Relaxed structures from a DFT study of the aqueous cleavage of the Si-O bond of Si(CH3)(OH)2-OSi(OH)3 (a cluster model of a low-k organosilicate) by H3PO4; 3 further explicit waters

They can include metastable forms and fragments. Learned potentials proposed many of the starting structures.

The reactants' complex (1 C, 17 H, 13 O, 1 P and 2 Si atoms, singlet), relaxed in B3LYP-D4 in a continuum of water:
34
pbc="F F F"
C -1.459 2.694 -2.605
Si -1.128 1.281 -1.483
O -2.449 0.287 -1.264
O -0.746 1.804 0.02
O 0.09 0.366 -2.096
Si 1.075 -0.92 -1.919
O 1.73 -1.328 -3.357
O 0.29 -2.265 -1.454
O 2.225 -0.528 -0.809
O -1.929 -2.069 3.09
P -1.399 -1.372 1.757
O -0.355 -2.318 1.201
O -2.686 -1.364 0.829
O -0.941 0.042 2.017
O 2.072 1.813 0.409
O 2.083 -1.725 1.526
O 1.594 0.43 2.825
H -1.722 2.333 -3.612
H -2.291 3.307 -2.225
H -0.566 3.333 -2.691
H -2.81 -0.179 -2.035
H -0.834 1.171 0.787
H 2.219 -0.658 -3.857
H -0.014 -2.325 -0.515
H 2.214 0.401 -0.418
H -2.568 -1.54 3.598
H 1.096 -2.047 1.462
H -2.625 -0.751 0.042
H 2.079 1.481 1.331
H 1.125 2.016 0.254
H 2.267 -1.345 0.608
H 2.025 -0.903 2.135
H 1.726 0.527 3.781
H 0.614 0.35 2.67

The products' complex (1 C, 17 H, 13 O, 1 P and 2 Si atoms, singlet), relaxed in B3LYP-D4 in a continuum of water:
34
pbc="F F F"
C 0.921 -3.668 0.536
Si 0.033 -2.123 0.96
O 0.802 -1.159 2.018
O -1.462 -2.526 1.541
O 2.349 0.546 -1.322
Si 2.58 1.586 -0.086
O 4.123 1.319 0.37
O 1.572 1.256 1.176
O 2.39 3.146 -0.535
O -2.171 -1.022 -1.979
P -1.131 -0.214 -1.146
O -1.959 0.484 -0.015
O -0.332 0.711 -1.997
O -0.187 -1.26 -0.457
O -0.183 3.39 -1.427
O -0.803 2.546 1.054
O -3.262 -2.928 -0.618
H 1.864 -3.438 0.017
H 0.304 -4.3 -0.122
H 1.156 -4.24 1.447
H 1.129 -0.267 1.721
H -1.93 -1.885 2.1
H 4.471 1.787 1.143
H 0.734 1.781 1.246
H 1.507 3.388 -0.908
H -0.557 4.019 -2.062
H -1.531 1.275 0.456
H 1.433 0.526 -1.685
H -0.344 2.485 -1.788
H -2.746 -2.897 0.219
H -0.696 3.111 0.249
H -1.247 3.081 1.731
H -2.652 -1.773 -1.474
H -4.177 -2.733 -0.362

An intermediate (1 C, 17 H, 13 O, 1 P and 2 Si atoms, singlet), relaxed in B3LYP-D4 in a continuum of water:
34
pbc="F F F"
C 0.75 1.135 2.286
Si 0.085 -0.265 1.246
O -1.509 -0.794 1.448
O 0.758 -1.614 2.165
O 0.943 -0.75 -0.131
Si 1.533 -2.112 -0.782
O 1.98 -3.144 0.398
O 0.313 -2.701 -1.725
O 2.772 -1.823 -1.806
O -0.884 1.16 -2.458
P -0.313 1.743 -1.196
O -0.688 3.267 -1.159
O 1.288 1.763 -1.244
O -0.745 1.06 0.093
O -3.315 -1.083 -0.508
O -1.73 -1.195 -2.48
O 0.044 4.529 1.012
H 1.257 0.788 3.198
H -0.067 1.816 2.572
H 1.472 1.724 1.696
H -1.556 -1.587 2.003
H 0.677 -1.56 3.126
H 1.619 -2.814 1.265
H 0.454 -3.497 -2.261
H 3.653 -1.652 -1.442
H -1.357 -0.217 -2.497
H -0.396 3.762 -0.327
H 1.638 0.888 -0.98
H -2.681 -0.963 0.252
H -3.8 -1.901 -0.321
H -2.411 -1.212 -1.697
H -0.969 -1.794 -2.221
H 0.761 5.162 0.845
H 0.424 3.881 1.628

An intermediate (1 C, 17 H, 13 O, 1 P and 2 Si atoms, singlet), relaxed in B3LYP-D4 in a continuum of water:
34
pbc="F F F"
C -2.733 1.325 0.029
Si -0.91 1.355 0.37
O -0.099 2.763 0.703
O -1.272 1.464 2.433
O -0.165 -0.055 0.782
Si 0.037 -1.643 0.591
O -0.774 -2.234 -0.702
O 1.632 -1.962 0.444
O -0.615 -2.351 1.922
O 2.081 1.288 -1.581
P 0.772 0.954 -2.203
O 0.627 -0.557 -2.605
O 0.549 1.671 -3.608
O -0.466 1.314 -1.357
O 2.539 -2.192 -2.184
O -2.412 -0.774 3.314
O 3.116 0.201 0.683
H -2.991 2.158 -0.644
H -3.363 1.387 0.925
H -2.972 0.392 -0.507
H 0.314 3.182 -0.066
H -1.787 2.236 2.716
H -0.521 -1.84 -1.558
H 2.255 -1.192 0.619
H -0.57 -3.312 2.04
H 1.464 -1.147 -2.528
H -1.751 0.659 2.788
H 0.526 2.643 -3.567
H 2.343 -2.274 -1.222
H 3.433 -1.817 -2.232
H -1.842 -1.438 2.864
H -3.297 -0.907 2.941
H 2.786 0.638 -0.143
H 4.065 0.067 0.544

An intermediate (1 C, 17 H, 13 O, 1 P and 2 Si atoms, singlet), relaxed in B3LYP-D4 in a continuum of water:
34
pbc="F F F"
C 2.385 -0.884 1.549
Si 0.632 -0.342 1.335
O -0.611 -1.353 1.725
O 0.554 0.582 2.984
O 0.524 -1.133 -0.436
Si -0.647 -2.071 -1.156
O -0.64 -3.584 -0.573
O -2.05 -1.256 -0.883
O -0.329 -2.176 -2.739
O -2.037 1.309 -0.125
P -0.613 2.016 -0.258
O -0.123 1.964 -1.685
O -0.732 3.359 0.395
O 0.369 1.133 0.632
O 1.965 0.291 -1.902
O -0.588 2.86 3.058
O -0.919 0.261 -3.702
H 3.053 -0.168 1.046
H 2.548 -1.873 1.097
H 2.669 -0.923 2.61
H -1.068 -1.209 2.566
H 0.568 0.129 3.843
H -0.747 -3.709 0.383
H -2.867 -1.552 -1.315
H -0.5 -1.322 -3.23
H -2.09 0.378 -0.468
H 1.295 1.027 -1.945
H -1.491 2.832 3.411
H 2.058 -0.037 -2.81
H 1.175 -0.625 -1.093
H 0.052 1.484 3.055
H -0.683 3.127 2.102
H -0.433 0.563 -4.484
H -0.678 0.901 -2.987
